Relaxed structures from a DFT study of a regular As-As bond near the interface of Al2O3 on As-terminated In0.5Ga0.5As(001)

They can include metastable forms and reference structures, such as a clean host or a free molecule. Learned potentials proposed many of the starting structures, and made any amorphous part.

A reaction's end (Al58As56Ga24H6In24O81), relaxed in r2SCAN:
249
Lattice="11.849 0 0 0 11.7451 0 -0.5169 -0.4714 31.2563" pbc="T T T"
As 7.579 6.909 0.062
As 8.029 2.173 0.168
As 4.171 4.698 0.205
H 5.367 5.668 0.245
As 1.07 0.867 0.401
As 10.844 5.019 0.421
As 0.877 6.67 0.518
As 3.627 9.394 0.649
As 11.013 11.032 0.607
In 6.024 8.605 1.407
Ga 8.841 0.301 1.744
In 5.842 3.01 1.662
In 11.815 2.973 1.736
Ga 8.959 5.963 1.762
Ga 2.844 11.409 1.771
Ga 2.794 5.821 1.929
In 0.008 8.775 1.851
As 4.23 1.38 3.018
As 7.51 10.258 2.963
As 7.506 4.412 3.171
As 4.355 7.291 3.193
As 10.226 1.576 3.308
As 1.576 4.25 3.343
As 10.165 7.42 3.321
As 1.54 10.159 3.434
In 5.886 -0.068 4.505
Ga 2.973 2.794 4.704
Ga 8.762 2.952 4.729
In -0.076 5.832 4.683
In 5.849 5.784 4.697
Ga 2.999 8.684 4.743
Ga 8.77 8.876 4.673
In 11.747 -0.042 4.754
As 7.413 1.387 6.102
As 7.427 7.336 6.121
As 4.329 10.25 6.119
As 1.559 1.394 6.176
As 4.29 4.279 6.175
As 10.157 4.396 6.174
As 1.553 7.253 6.162
As 10.139 10.242 6.197
Ga 2.918 -0.091 7.619
Ga 8.771 -0.04 7.618
In -0.077 2.886 7.604
Ga 2.88 5.756 7.6
Ga 8.78 5.873 7.611
In -0.078 8.726 7.619
In 5.852 8.762 7.644
In 5.862 2.822 7.657
As 4.228 7.243 9.046
As 4.248 1.368 9.126
As 10.156 1.409 9.055
As 1.508 4.339 9.09
As 7.429 4.369 9.078
As 10.144 7.292 9.108
As 1.526 10.2 9.08
As 7.438 10.24 9.11
In -0.104 -0.073 10.53
Ga 2.861 2.858 10.545
Ga 8.803 2.886 10.512
Ga 2.858 8.674 10.528
In 5.846 -0.084 10.623
In -0.146 5.762 10.557
In 5.781 5.788 10.565
Ga 8.784 8.773 10.582
As 1.456 1.436 11.993
As 7.449 1.469 12.021
As 1.444 7.232 11.998
As 7.379 7.277 12.005
As 4.254 10.098 11.992
As 10.168 10.232 12.047
As 4.2 4.3 12.058
As 10.144 4.264 12.051
Ga 2.852 -0.118 13.297
Ga 8.713 5.757 13.41
Ga 8.829 0.032 13.484
Ga 2.731 5.721 13.478
In -0.121 8.696 13.511
In -0.115 2.83 13.603
In 5.853 2.885 13.558
In 5.815 8.677 13.597
As 4.187 1.287 14.782
As 1.487 10.293 14.818
As 4.06 7.159 14.93
As 10.027 7.185 14.876
As 7.474 10.312 14.885
As 1.435 4.295 15.134
As 7.364 4.464 15.058
As 10.173 1.387 15.152
Ga 8.838 8.824 16.322
Ga 2.893 8.89 16.274
In 5.67 -0.172 16.354
Ga 2.819 2.563 16.395
Ga 8.729 2.968 16.471
In 11.561 5.811 16.494
In -0.05 -0.202 16.607
In 5.548 5.749 16.579
As 0.803 8.001 17.501
As 6.626 7.998 17.506
H 8.442 0.365 17.74
As 2.146 0.628 17.781
As 7.332 1.401 17.752
As 4.573 3.549 17.76
As 10.695 9.497 17.938
As 4.716 9.636 17.86
As 9.982 4.524 18.231
H 1.141 7.724 18.952
Al 2.974 3.928 19.425
O 9.556 -0.287 19.742
O 1.367 4.634 19.734
Al -0.205 3.716 19.848
O 6.838 5.873 19.811
Al 6.881 7.819 19.906
O -0.052 1.926 19.954
Al 8.595 5.687 19.963
Al 1.535 1.037 20.075
Al 7.414 1.73 20.186
O 6.894 9.581 20.215
O 4.449 0.328 20.334
O 8.735 7.457 20.398
Al 10.356 1.009 20.494
O 9.091 2.301 20.512
Al 8.277 10.643 20.527
O 3.773 5.138 20.558
Al 5.564 10.789 20.602
O 2.698 2.484 20.655
O 6.04 2.771 20.709
Al 4.446 1.938 20.782
O 7.066 0.147 20.923
Al 5.43 5.717 20.86
Al 2.08 5.815 21.026
O 5.403 7.484 21.069
O 1.093 -0.149 21.266
O 2.58 7.497 21.387
O 11.095 3.843 21.568
O 8.692 4.931 21.591
O 0.332 6.366 21.574
Al 9.793 8.213 21.664
O -0.361 8.865 21.829
O 9.072 9.835 21.887
Al 9.287 3.294 22.001
Al 4.092 8.286 21.995
O 4.68 10.003 22.008
O 10.451 0.69 22.273
O 6.19 5.103 22.393
Al 1.029 7.827 22.369
Al 0.594 10.375 22.355
O 4.357 2.638 22.506
Al 6.128 3.304 22.463
O 1.928 4.739 22.489
O 7.744 2.517 22.634
Al 0.128 4.969 22.608
Al 2.65 3.173 22.73
Al 7.871 5.867 22.913
O 9.227 7.134 22.995
O 1.872 9.369 23.026
Al 9.673 10.797 23.236
Al 11.359 1.799 23.324
O 1.182 2.383 23.292
O 10.054 2.96 23.65
Al 4.728 10.948 23.571
O 5.821 0.723 23.716
O 4.042 7.68 23.696
O 11.356 10.677 23.818
O 8.406 -0.025 24.014
Al 7.408 1.436 23.998
O 3.469 0.482 24.118
O 1.182 7.255 24.063
O 7.025 7.012 24.232
O 6.066 3.12 24.31
O 11.381 5.142 24.293
Al 4.572 1.914 24.422
O 8.262 4.816 24.366
O 6.068 10.002 24.384
O 8.993 9.395 24.541
O 3.152 3.257 24.608
Al 8.745 7.671 24.641
Al 2.522 8.521 24.553
Al 5.32 7.129 24.768
O 3.69 9.931 24.844
Al 9.905 4.252 24.873
O -0.091 1.347 25.002
Al 7.654 10.404 24.991
Al 6.63 4.601 25.108
Al 1.463 2.348 25.197
O 5.047 5.426 25.258
Al 0.76 6.044 25.298
Al -0.19 -0.338 25.392
Al 2.952 -0.337 25.671
O 7.82 1.601 25.796
Al 3.534 4.565 25.805
O 2.412 5.851 25.929
O 9.492 6.919 25.985
Al 5.243 9.802 25.991
O 1.284 10.707 25.984
O 0.898 3.635 26.221
O 2.386 1.261 26.285
O 4.868 1.949 26.254
O 5.211 8.046 26.278
O 2.156 8.381 26.312
O 9.8 3.386 26.4
O 10.244 -0.037 26.454
Al 9.46 1.597 26.562
O 7.041 10.142 26.623
Al 6.49 2.303 26.745
O 6.783 4.052 26.744
O 0.237 6.654 26.877
O 4.35 11.086 26.868
Al 10.533 7.453 27.271
O 11.073 9.167 27.263
Al 1.06 9.472 27.337
O 3.384 3.797 27.448
Al 3.437 1.986 27.531
Al 2.059 6.914 27.48
Al 1.04 3.61 27.96
Al 5.13 7.557 28.005
Al 10.508 10.73 27.96
Al 9.625 3.648 28.232
O 3.751 6.476 28.243
O 9.305 1.874 28.324
Al 6.706 4.824 28.347
O 6.545 6.551 28.263
Al 7.593 9.943 28.313
O 6.813 1.976 28.409
O 0.32 11.063 28.434
O 8.361 8.425 28.519
O 1.748 2.053 28.629
Al 4.676 11.185 28.634
O 11.278 4.012 28.66
O 8.422 4.836 28.74
O 1.597 5.223 28.722
O 1.712 8.398 28.667
O 4.637 9.112 28.74
O 8.945 11.075 28.679
O 4.373 1.297 28.913
O 10.3 6.678 28.871
Al 3.546 4.841 28.975
O 6.455 11.152 29.004
O 5.33 4.047 29.132
Al 7.925 0.775 29.163
Al 8.383 6.791 29.179
O 2.878 10.992 29.155
Al 1.454 0.381 29.285
Al -0.198 5.597 29.46
Al 3.01 9.225 29.573
Al 5.598 2.341 29.68
H 10.294 10.128 30.432
H 7.657 9.277 30.942
H 7.453 9.999 30.929

A reaction's end (Al58As56Ga24H6In24O81), relaxed in r2SCAN:
249
Lattice="11.849 0 0 0 11.7451 0 -0.5169 -0.4714 31.2563" pbc="T T T"
H 11.376 11.498 0.032
As 7.932 2.139 0.216
As 4.134 4.678 0.211
As 7.871 7.339 0.249
As 1.904 1.577 0.35
As 10.656 4.799 0.394
H 5.221 5.744 0.364
As 0.67 6.473 0.487
As 3.468 9.382 0.619
As 10.355 10.516 0.576
H 8.751 8.445 0.781
In 5.77 8.638 1.535
In -0.025 2.786 1.623
In 5.696 2.923 1.7
Ga 2.764 11.497 1.656
Ga 8.604 0.146 1.766
Ga 2.631 5.685 1.914
Ga 8.94 5.768 1.876
In 11.743 8.611 1.867
As 4.193 1.288 3.128
As 7.331 10.171 3.082
As 10.138 1.446 3.197
As 7.378 4.332 3.187
As 4.185 7.182 3.198
As 1.436 10.152 3.303
As 1.429 4.144 3.362
As 10.104 7.283 3.405
In 5.799 11.636 4.646
Ga 2.889 2.739 4.714
Ga 8.733 2.856 4.672
In 5.742 5.734 4.714
Ga 2.855 8.671 4.691
Ga 8.688 8.773 4.711
In 11.646 11.624 4.705
In 11.723 5.729 4.765
As 7.391 1.349 6.134
As 7.329 7.259 6.149
As 4.201 10.169 6.145
As 1.462 1.31 6.16
As 4.202 4.222 6.194
As 10.07 4.293 6.19
As 1.483 7.223 6.177
As 10.066 10.176 6.197
Ga 8.723 -0.099 7.638
In 11.706 2.802 7.614
Ga 2.815 5.72 7.613
Ga 8.699 5.788 7.621
In 11.693 8.674 7.635
Ga 2.816 11.593 7.631
In 5.8 2.773 7.663
In 5.757 8.704 7.66
As 4.178 1.31 9.119
As 10.102 1.343 9.086
As 1.438 4.284 9.087
As 7.359 4.306 9.106
As 4.159 7.185 9.08
As 10.069 7.224 9.109
As 1.448 10.14 9.108
As 7.367 10.183 9.111
Ga 2.805 2.811 10.542
Ga 8.748 2.828 10.529
In -0.158 -0.125 10.562
In 5.783 -0.131 10.624
In 5.723 5.738 10.589
In 11.645 5.71 10.561
Ga 2.794 8.624 10.551
Ga 8.718 8.716 10.582
As 1.412 1.391 12.006
As 7.392 1.415 12.031
As 1.386 7.176 12.015
As 7.325 7.229 12.021
As 4.2 10.052 12.005
As 4.144 4.246 12.071
As 10.094 4.213 12.063
As 10.106 10.174 12.057
Ga 2.81 -0.156 13.313
Ga 8.672 5.715 13.417
Ga 8.782 -0.014 13.49
Ga 2.688 5.674 13.492
In -0.169 8.656 13.521
In -0.15 2.791 13.613
In 5.81 2.843 13.568
In 5.767 8.638 13.61
As 4.151 1.247 14.798
As 1.445 10.253 14.83
As 4.02 7.114 14.947
As 9.985 7.143 14.884
As 7.432 10.273 14.895
As 7.33 4.422 15.066
As 10.142 1.342 15.156
As 1.402 4.25 15.151
Ga 8.8 8.785 16.326
Ga 2.86 8.856 16.286
In 5.639 -0.206 16.369
Ga 2.789 2.519 16.416
Ga 8.707 2.93 16.47
In 11.535 5.782 16.493
In -0.079 -0.236 16.626
In 5.529 5.716 16.59
As 0.768 7.969 17.514
As 6.595 7.973 17.514
H 8.429 0.323 17.733
As 2.128 0.584 17.799
As 7.323 1.362 17.759
As 4.561 3.506 17.772
As 10.657 9.461 17.944
As 4.681 9.604 17.873
As 9.977 4.505 18.239
H 1.097 7.683 18.966
Al 2.986 3.954 19.431
O 9.583 -0.263 19.74
O 1.382 4.661 19.737
O 6.861 5.889 19.818
Al -0.185 3.732 19.851
Al 6.902 7.837 19.908
O -0.018 1.943 19.968
Al 8.618 5.703 19.965
Al 1.562 1.044 20.093
Al 7.451 1.736 20.184
O 6.922 9.605 20.199
O 4.494 0.355 20.312
O 8.757 7.475 20.404
Al 10.385 1.03 20.494
O 9.123 2.319 20.509
Al 8.309 10.66 20.527
O 3.795 5.165 20.555
Al 5.598 10.815 20.606
Al 4.487 1.973 20.737
O 2.721 2.506 20.664
O 6.089 2.798 20.69
O 7.101 0.162 20.941
Al 5.455 5.74 20.868
Al 2.099 5.847 21.027
O 5.432 7.506 21.077
O 1.143 -0.134 21.298
O 2.605 7.521 21.409
O 11.121 3.862 21.573
O 8.724 4.952 21.595
O 0.353 6.397 21.579
Al 9.833 8.238 21.659
O -0.326 8.892 21.866
O 9.111 9.86 21.887
Al 9.318 3.314 21.997
Al 4.123 8.308 22.002
O 4.709 10.026 22.005
O 10.489 0.711 22.27
Al 6.167 3.325 22.444
O 6.225 5.126 22.396
Al 1.054 7.836 22.413
Al 0.638 10.395 22.388
O 4.403 2.655 22.479
O 1.949 4.759 22.478
O 7.778 2.538 22.626
Al 0.15 4.997 22.608
Al 2.69 3.192 22.685
Al 7.914 5.901 22.909
O 9.287 7.155 22.991
O 1.895 9.373 23.071
Al 9.721 10.83 23.235
Al 11.396 1.824 23.322
O 1.224 2.408 23.276
Al 4.771 10.964 23.568
O 5.868 0.734 23.728
O 10.075 2.97 23.651
O 4.09 7.705 23.706
O 11.404 10.739 23.843
O 8.453 0.012 24.012
Al 7.448 1.467 23.999
O 3.512 0.498 24.087
O 1.231 7.223 24.095
O 7.082 7.069 24.201
O 6.107 3.134 24.292
O 11.398 5.156 24.29
Al 4.61 1.934 24.401
O 8.301 4.849 24.37
O 6.113 10.005 24.373
O 9.043 9.439 24.53
O 3.207 3.312 24.576
Al 8.794 7.716 24.62
Al 2.564 8.521 24.572
Al 5.389 7.175 24.763
O 3.734 9.953 24.848
Al 9.935 4.258 24.871
O -0.049 1.424 25.017
Al 7.694 10.44 24.973
Al 6.673 4.604 25.089
Al 1.513 2.424 25.16
O 5.124 5.468 25.241
Al 0.836 5.956 25.329
Al -0.14 -0.264 25.415
Al 2.997 -0.297 25.653
O 7.866 1.634 25.804
Al 3.613 4.613 25.78
O 2.521 5.925 25.937
O 9.511 6.996 25.996
Al 5.287 9.833 25.985
O 1.328 10.778 26.019
O 0.978 3.791 26.146
O 2.442 1.329 26.215
O 4.91 1.976 26.231
O 5.294 8.073 26.292
O 2.192 8.446 26.327
O 9.844 3.427 26.423
O 10.303 0.027 26.487
Al 9.493 1.644 26.596
O 7.088 10.207 26.611
Al 6.523 2.308 26.75
O 6.811 4.063 26.73
O 4.407 11.132 26.846
O 0.296 6.655 26.887
Al 10.612 7.508 27.227
O 11.124 9.225 27.285
O 3.486 3.859 27.424
Al 1.115 9.55 27.377
Al 3.466 2.042 27.494
Al 2.14 6.977 27.466
Al 1.088 3.685 27.911
Al 5.202 7.601 28.026
Al 10.567 10.796 27.996
Al 9.673 3.694 28.278
Al 6.738 4.815 28.32
O 3.822 6.527 28.263
O 6.587 6.551 28.338
Al 7.616 10.021 28.302
O 9.339 1.928 28.36
O 6.846 2.027 28.422
O 1.788 2.13 28.495
O 0.368 11.116 28.497
O 11.336 4.104 28.628
O 8.299 8.487 28.585
Al 4.707 11.234 28.614
O 8.444 4.881 28.744
O 1.672 5.284 28.685
O 1.75 8.418 28.671
O 4.693 9.151 28.744
O 8.987 11.127 28.698
O 10.312 6.745 28.823
O 4.396 1.345 28.878
Al 3.599 4.883 28.968
O 6.486 11.201 29.017
Al 8.394 6.815 29.101
O 2.923 11.009 29.091
Al 7.952 0.822 29.201
O 5.389 4.1 29.192
Al 1.536 0.476 29.311
Al -0.107 5.715 29.34
Al 3.054 9.262 29.561
Al 5.61 2.36 29.697
H 9.354 9.456 30.537

A reaction's end (Al58As56Ga24H6In24O81), relaxed in r2SCAN:
249
Lattice="11.849 0 0 0 11.7451 0 -0.5169 -0.4714 31.2563" pbc="T T T"
As 8.476 7.733 0.089
As 0.837 0.762 0.213
As 7.95 2.061 0.199
As 4.158 4.755 0.208
As 10.603 4.789 0.321
As 0.621 6.462 0.288
H 5.247 5.776 0.493
As 3.215 9.37 0.641
As 9.744 9.799 0.598
In 11.72 2.755 1.576
In 5.683 2.922 1.617
Ga 8.487 0.036 1.677
Ga 2.507 11.513 1.652
Ga 2.493 5.694 1.796
In 11.782 8.535 1.804
Ga 9.045 5.805 1.911
In 5.309 8.916 1.981
As 4.067 1.304 2.999
As 10.013 1.375 3.127
As 7.321 4.386 3.104
As 7.248 10.167 3.167
As 1.358 4.115 3.281
As 3.965 7.097 3.304
As 1.299 10.127 3.353
As 10.128 7.302 3.457
Ga 8.632 2.821 4.594
In 5.622 11.666 4.635
Ga 2.798 2.723 4.657
In 5.671 5.691 4.708
In 11.501 11.617 4.701
In 11.663 5.642 4.769
Ga 2.675 8.644 4.769
Ga 8.618 8.705 4.761
As 1.374 1.292 6.118
As 7.268 1.355 6.095
As 4.086 10.151 6.146
As 4.11 4.186 6.17
As 9.973 4.224 6.159
As 1.352 7.165 6.227
As 7.233 7.217 6.16
As 9.961 10.16 6.214
Ga 8.607 -0.103 7.621
In 11.631 2.771 7.6
Ga 2.741 5.686 7.62
Ga 8.622 5.736 7.609
Ga 2.714 11.588 7.626
In 5.703 2.76 7.665
In 5.67 8.699 7.657
In 11.582 8.656 7.663
As 4.09 1.289 9.114
As 10.016 1.32 9.065
As 1.36 4.253 9.081
As 7.278 4.28 9.101
As 4.086 7.164 9.071
As 9.971 7.185 9.109
As 1.362 10.125 9.101
As 7.278 10.172 9.106
Ga 2.732 2.793 10.545
Ga 8.68 2.809 10.521
Ga 2.721 8.61 10.543
In 5.703 -0.14 10.627
In 11.61 -0.138 10.559
In 5.657 5.729 10.59
In 11.577 5.693 10.557
Ga 8.634 8.697 10.579
As 1.342 1.372 12.001
As 7.329 1.401 12.021
As 1.323 7.16 12.004
As 7.255 7.215 12.026
As 4.131 10.033 11.997
As 10.034 10.153 12.045
As 4.084 4.227 12.062
As 10.032 4.192 12.051
Ga 2.752 -0.169 13.311
Ga 8.621 5.698 13.412
Ga 8.723 -0.026 13.484
Ga 2.635 5.662 13.485
In 11.622 8.646 13.512
In -0.205 2.783 13.613
In 5.763 2.837 13.568
In 5.705 8.636 13.616
As 4.109 1.234 14.787
As 1.386 10.241 14.819
As 3.965 7.102 14.937
As 9.935 7.129 14.872
As 7.376 10.271 14.892
As 10.092 1.328 15.147
As 1.356 4.242 15.141
As 7.292 4.41 15.065
Ga 8.744 8.771 16.309
Ga 2.818 8.857 16.273
In 5.597 -0.2 16.386
Ga 2.756 2.513 16.408
Ga 8.675 2.917 16.479
In 11.497 5.781 16.487
In -0.123 -0.239 16.625
In 5.489 5.716 16.58
As 0.722 7.971 17.505
As 6.553 7.97 17.506
H 8.407 0.309 17.736
As 4.543 3.508 17.739
As 2.099 0.567 17.773
As 7.306 1.352 17.787
As 10.603 9.456 17.921
As 4.634 9.592 17.859
As 9.986 4.495 18.247
H 1.04 7.678 18.958
Al 3.011 3.971 19.436
O 9.632 -0.215 19.744
O 1.414 4.69 19.754
O 6.881 5.911 19.81
Al -0.154 3.769 19.877
Al 6.929 7.859 19.899
O 0.019 1.984 19.968
Al 8.635 5.715 19.96
Al 1.586 1.069 20.072
Al 7.492 1.759 20.22
O 6.959 9.637 20.167
O 4.559 0.367 20.29
O 8.789 7.494 20.367
Al 10.427 1.074 20.511
O 9.161 2.358 20.522
O 3.834 5.184 20.541
Al 8.361 10.682 20.509
O 2.762 2.501 20.607
Al 5.659 10.842 20.64
Al 4.513 1.979 20.742
O 6.113 2.811 20.695
Al 5.484 5.766 20.87
O 7.16 0.177 20.971
Al 2.147 5.859 21.05
O 5.474 7.534 21.09
O 1.168 -0.117 21.268
O 2.656 7.525 21.443
O 11.169 3.89 21.604
O 8.74 4.964 21.585
O 0.41 6.396 21.636
Al 9.876 8.244 21.629
O -0.275 8.894 21.848
O 9.165 9.871 21.86
Al 9.358 3.346 22.027
Al 4.168 8.327 22.034
O 4.748 10.051 22.008
O 10.525 0.773 22.289
O 6.248 5.144 22.394
Al 1.097 7.851 22.44
Al 0.692 10.405 22.361
O 4.423 2.663 22.475
Al 6.192 3.341 22.45
O 2.028 4.774 22.5
O 7.811 2.552 22.625
Al 0.229 4.989 22.665
Al 2.742 3.216 22.773
Al 7.928 5.909 22.905
O 9.3 7.157 22.94
O 1.96 9.399 23.049
Al 9.776 10.839 23.208
O 1.258 2.443 23.317
Al 11.421 1.88 23.359
Al 4.813 10.986 23.573
O 5.912 0.751 23.721
O 10.116 3.045 23.689
O 4.141 7.734 23.744
O 11.451 10.744 23.803
O 8.489 -0.008 23.974
Al 7.507 1.457 23.98
O 3.553 0.531 24.106
O 7.131 7.077 24.245
O 1.239 7.316 24.158
O 6.118 3.166 24.288
O 6.154 10.003 24.342
Al 4.667 1.946 24.423
O 8.318 4.861 24.361
O -0.33 5.158 24.354
O 9.106 9.411 24.519
O 3.261 3.314 24.613
Al 8.882 7.684 24.595
Al 2.618 8.578 24.579
Al 5.438 7.222 24.834
O 3.795 9.987 24.845
Al 9.977 4.37 24.924
Al 7.747 10.413 24.93
O -0.014 1.418 25.035
Al 6.688 4.634 25.087
Al 1.554 2.405 25.216
O 5.142 5.504 25.261
Al -0.103 -0.287 25.39
Al 0.828 6.097 25.426
Al 3.049 -0.28 25.668
O 7.94 1.665 25.759
Al 3.635 4.636 25.806
O 9.781 6.844 25.805
O 1.393 10.759 25.929
O 2.53 5.942 25.981
Al 5.355 9.877 25.986
O 4.986 1.94 26.239
O 1.07 3.722 26.245
O 2.49 1.322 26.282
O 2.277 8.455 26.338
O 10.312 0.013 26.426
O 9.906 3.451 26.433
O 5.37 8.132 26.364
Al 9.573 1.662 26.549
O 7.138 10.259 26.557
Al 6.602 2.309 26.725
O 6.839 4.07 26.719
O 4.419 11.122 26.879
O 0.336 6.659 27.097
Al 10.427 7.667 27.242
O 11.214 9.273 27.154
Al 1.159 9.558 27.318
O 3.614 3.855 27.441
Al 3.565 2.028 27.523
Al 2.314 7.037 27.506
O 8.781 8.342 27.917
Al 10.614 10.801 27.93
Al 1.206 3.652 27.984
Al 5.4 7.775 28.171
Al 7.685 9.812 28.204
O 9.451 1.861 28.331
Al 9.789 3.649 28.291
Al 6.836 4.787 28.323
O 3.988 6.601 28.306
O 6.969 2.035 28.393
O 6.718 6.522 28.372
O 0.439 11.146 28.366
O 1.902 2.133 28.624
O -0.403 4.129 28.625
O 8.547 4.844 28.7
O 1.844 5.278 28.675
O 1.755 8.461 28.673
O 9.038 10.981 28.688
Al 4.753 11.188 28.652
O 10.362 6.728 28.793
O 4.538 9.251 28.821
O 4.5 1.338 28.891
Al 0.052 5.861 28.937
Al 8.528 6.809 28.902
H 6.677 8.736 28.871
O 6.569 11.195 28.929
Al 3.734 4.93 28.951
Al 7.974 0.686 29.114
O 5.499 4.093 29.238
O 2.933 11.118 29.23
Al 1.513 0.49 29.338
Al 2.967 9.358 29.612
Al 5.733 2.334 29.655
H 9.674 9.595 30.446
H 6.551 7.844 31.252

A reaction's end (Al58As56Ga24H6In24O81), relaxed in r2SCAN:
249
Lattice="11.849 0 0 0 11.7451 0 -0.5169 -0.4714 31.2563" pbc="T T T"
As 7.958 2.172 0.208
As 4.063 4.62 0.194
As 7.784 7.166 0.213
As 1.128 0.882 0.283
As 10.697 4.836 0.412
H 5.146 5.671 0.368
As 0.693 6.524 0.5
As 3.525 9.373 0.636
As 10.076 10.329 0.594
In 5.842 8.655 1.533
In 0.044 2.822 1.611
Ga 2.747 11.48 1.64
In 5.726 2.935 1.693
Ga 8.635 0.217 1.808
Ga 2.643 5.723 1.918
Ga 8.979 5.791 1.899
In 11.71 8.637 1.876
As 4.154 1.312 3.066
As 7.354 10.205 3.09
As 10.166 1.515 3.211
As 7.387 4.349 3.194
As 4.216 7.199 3.19
As 1.434 10.142 3.305
As 1.455 4.17 3.363
As 10.1 7.307 3.431
In 5.752 11.639 4.609
Ga 2.888 2.743 4.713
Ga 8.721 2.859 4.685
In 5.739 5.737 4.72
Ga 2.844 8.658 4.686
Ga 8.678 8.795 4.732
In 11.64 11.636 4.685
In 11.71 5.725 4.767
As 7.358 1.343 6.115
As 4.184 10.171 6.134
As 1.458 1.314 6.152
As 4.203 4.221 6.197
As 10.059 4.297 6.199
As 1.479 7.212 6.176
As 7.324 7.266 6.155
As 10.071 10.193 6.199
Ga 8.707 -0.09 7.626
In 11.704 2.805 7.611
Ga 2.811 5.716 7.615
Ga 8.697 5.799 7.628
In 11.695 8.68 7.629
Ga 2.81 11.6 7.628
In 5.799 2.773 7.666
In 5.749 8.716 7.655
As 4.173 1.313 9.119
As 10.091 1.349 9.077
As 1.435 4.284 9.089
As 7.356 4.312 9.105
As 4.155 7.191 9.075
As 10.07 7.235 9.109
As 1.444 10.146 9.105
As 7.362 10.19 9.107
Ga 2.802 2.813 10.543
Ga 8.746 2.835 10.527
Ga 2.791 8.63 10.549
In -0.167 -0.119 10.555
In 5.78 -0.125 10.624
In 5.719 5.745 10.586
In 11.643 5.716 10.56
Ga 8.715 8.724 10.58
As 1.406 1.393 12.003
As 7.39 1.421 12.029
As 1.384 7.181 12.013
As 7.323 7.235 12.018
As 4.198 10.056 12.004
As 10.093 4.218 12.061
As 4.142 4.251 12.069
As 10.102 10.181 12.056
Ga 2.807 -0.152 13.311
Ga 8.671 5.72 13.414
Ga 8.78 -0.008 13.49
Ga 2.687 5.679 13.49
In -0.171 8.662 13.518
In -0.151 2.796 13.612
In 5.81 2.849 13.566
In 5.767 8.644 13.609
As 4.151 1.252 14.794
As 1.443 10.257 14.828
As 4.019 7.118 14.944
As 9.984 7.149 14.881
As 7.431 10.278 14.895
As 1.401 4.255 15.149
As 7.33 4.427 15.064
As 10.14 1.347 15.156
Ga 8.799 8.789 16.324
Ga 2.861 8.861 16.282
In 5.636 -0.201 16.368
Ga 2.791 2.525 16.413
Ga 8.707 2.935 16.471
In 11.535 5.788 16.491
In -0.08 -0.231 16.624
In 5.528 5.721 16.588
As 0.768 7.975 17.51
As 6.595 7.977 17.513
H 8.427 0.329 17.734
As 2.129 0.589 17.794
As 7.321 1.368 17.76
As 4.563 3.513 17.768
As 10.656 9.466 17.941
As 4.681 9.607 17.871
As 9.98 4.511 18.24
H 1.096 7.686 18.962
Al 2.993 3.956 19.434
O 9.59 -0.254 19.738
O 1.39 4.664 19.741
O 6.866 5.893 19.82
Al -0.181 3.741 19.852
Al 6.907 7.841 19.908
O -0.016 1.953 19.963
Al 8.622 5.707 19.967
Al 1.563 1.054 20.086
Al 7.454 1.743 20.186
O 6.927 9.611 20.196
O 4.502 0.358 20.316
O 8.761 7.479 20.403
Al 10.389 1.039 20.494
O 9.125 2.327 20.512
Al 8.317 10.665 20.522
O 3.803 5.166 20.558
Al 5.608 10.821 20.613
Al 4.489 1.974 20.748
O 2.726 2.506 20.661
O 6.09 2.8 20.698
O 7.111 0.167 20.943
Al 5.461 5.744 20.871
Al 2.109 5.846 21.031
O 5.438 7.512 21.08
O 1.137 -0.123 21.288
O 2.615 7.523 21.403
O 11.128 3.868 21.576
O 8.729 4.956 21.597
O 0.364 6.397 21.585
Al 9.837 8.24 21.659
O -0.319 8.895 21.851
O 9.115 9.863 21.883
Al 9.324 3.319 22.002
Al 4.128 8.315 22.003
O 4.72 10.032 22.01
O 10.488 0.722 22.271
O 6.229 5.129 22.4
Al 1.065 7.848 22.396
Al 0.641 10.401 22.376
O 4.404 2.659 22.487
Al 6.17 3.328 22.452
O 1.961 4.763 22.488
O 7.784 2.545 22.633
Al 0.161 4.996 22.613
Al 2.693 3.194 22.706
Al 7.916 5.901 22.914
O 9.285 7.159 22.993
O 1.912 9.388 23.048
Al 9.722 10.834 23.228
Al 11.4 1.828 23.326
O 1.226 2.41 23.287
Al 4.78 10.97 23.573
O 5.873 0.742 23.726
O 10.087 2.982 23.656
O 4.09 7.71 23.706
O 11.402 10.73 23.828
O 8.457 0.014 24.013
Al 7.455 1.469 24.001
O 3.518 0.505 24.102
O 1.229 7.263 24.087
O 7.081 7.063 24.211
O 6.108 3.14 24.3
O 11.415 5.164 24.3
Al 4.617 1.937 24.411
O 8.305 4.851 24.376
O 6.123 10.016 24.38
O 9.047 9.437 24.53
O 3.207 3.299 24.592
Al 8.795 7.715 24.625
Al 2.569 8.546 24.566
Al 5.384 7.173 24.766
O 3.748 9.958 24.847
Al 9.945 4.269 24.879
O -0.048 1.405 25.014
Al 7.705 10.443 24.981
Al 6.673 4.613 25.096
Al 1.514 2.4 25.183
O 5.114 5.467 25.248
Al 0.826 6.021 25.316
Al -0.139 -0.284 25.404
Al 3.005 -0.301 25.661
O 7.874 1.639 25.802
Al 3.601 4.607 25.788
O 2.495 5.907 25.933
O 9.522 6.988 25.993
Al 5.299 9.835 25.991
O 1.34 10.747 25.965
O 4.916 1.969 26.242
O 0.969 3.727 26.191
O 2.44 1.308 26.253
O 5.299 8.075 26.294
O 2.212 8.435 26.325
O 9.848 3.429 26.426
O 10.301 0.017 26.475
Al 9.505 1.641 26.588
O 7.098 10.208 26.617
O 6.811 4.068 26.737
Al 6.532 2.311 26.75
O 0.294 6.674 26.886
O 4.409 11.119 26.862
Al 10.606 7.513 27.238
O 11.13 9.223 27.28
O 3.483 3.849 27.43
Al 1.125 9.55 27.36
Al 3.478 2.032 27.514
Al 2.138 6.972 27.472
Al 1.091 3.663 27.941
Al 5.201 7.598 28.025
Al 10.59 10.799 27.989
Al 9.68 3.687 28.274
Al 6.741 4.819 28.33
O 3.824 6.516 28.256
O 6.591 6.554 28.342
Al 7.643 10.009 28.304
O 9.354 1.919 28.355
O 6.864 2.018 28.42
O 0.42 11.12 28.412
O 1.82 2.126 28.568
O 8.328 8.47 28.553
Al 4.726 11.221 28.631
O 11.338 4.089 28.656
O 8.452 4.877 28.743
O 1.666 5.283 28.691
O 1.761 8.427 28.668
O 9.01 11.117 28.701
O 10.323 6.735 28.832
O 4.699 9.144 28.753
O 4.419 1.336 28.891
Al 3.597 4.874 28.966
O 6.509 11.187 29.027
Al 8.415 6.811 29.101
O 2.949 11.017 29.141
Al 7.972 0.813 29.2
O 5.386 4.09 29.19
Al 1.547 0.463 29.331
Al -0.107 5.703 29.363
Al 3.061 9.259 29.574
Al 5.634 2.356 29.696
H 10.367 10.48 30.754
H 6.392 5.539 31.033
H 8.586 9.045 31.033
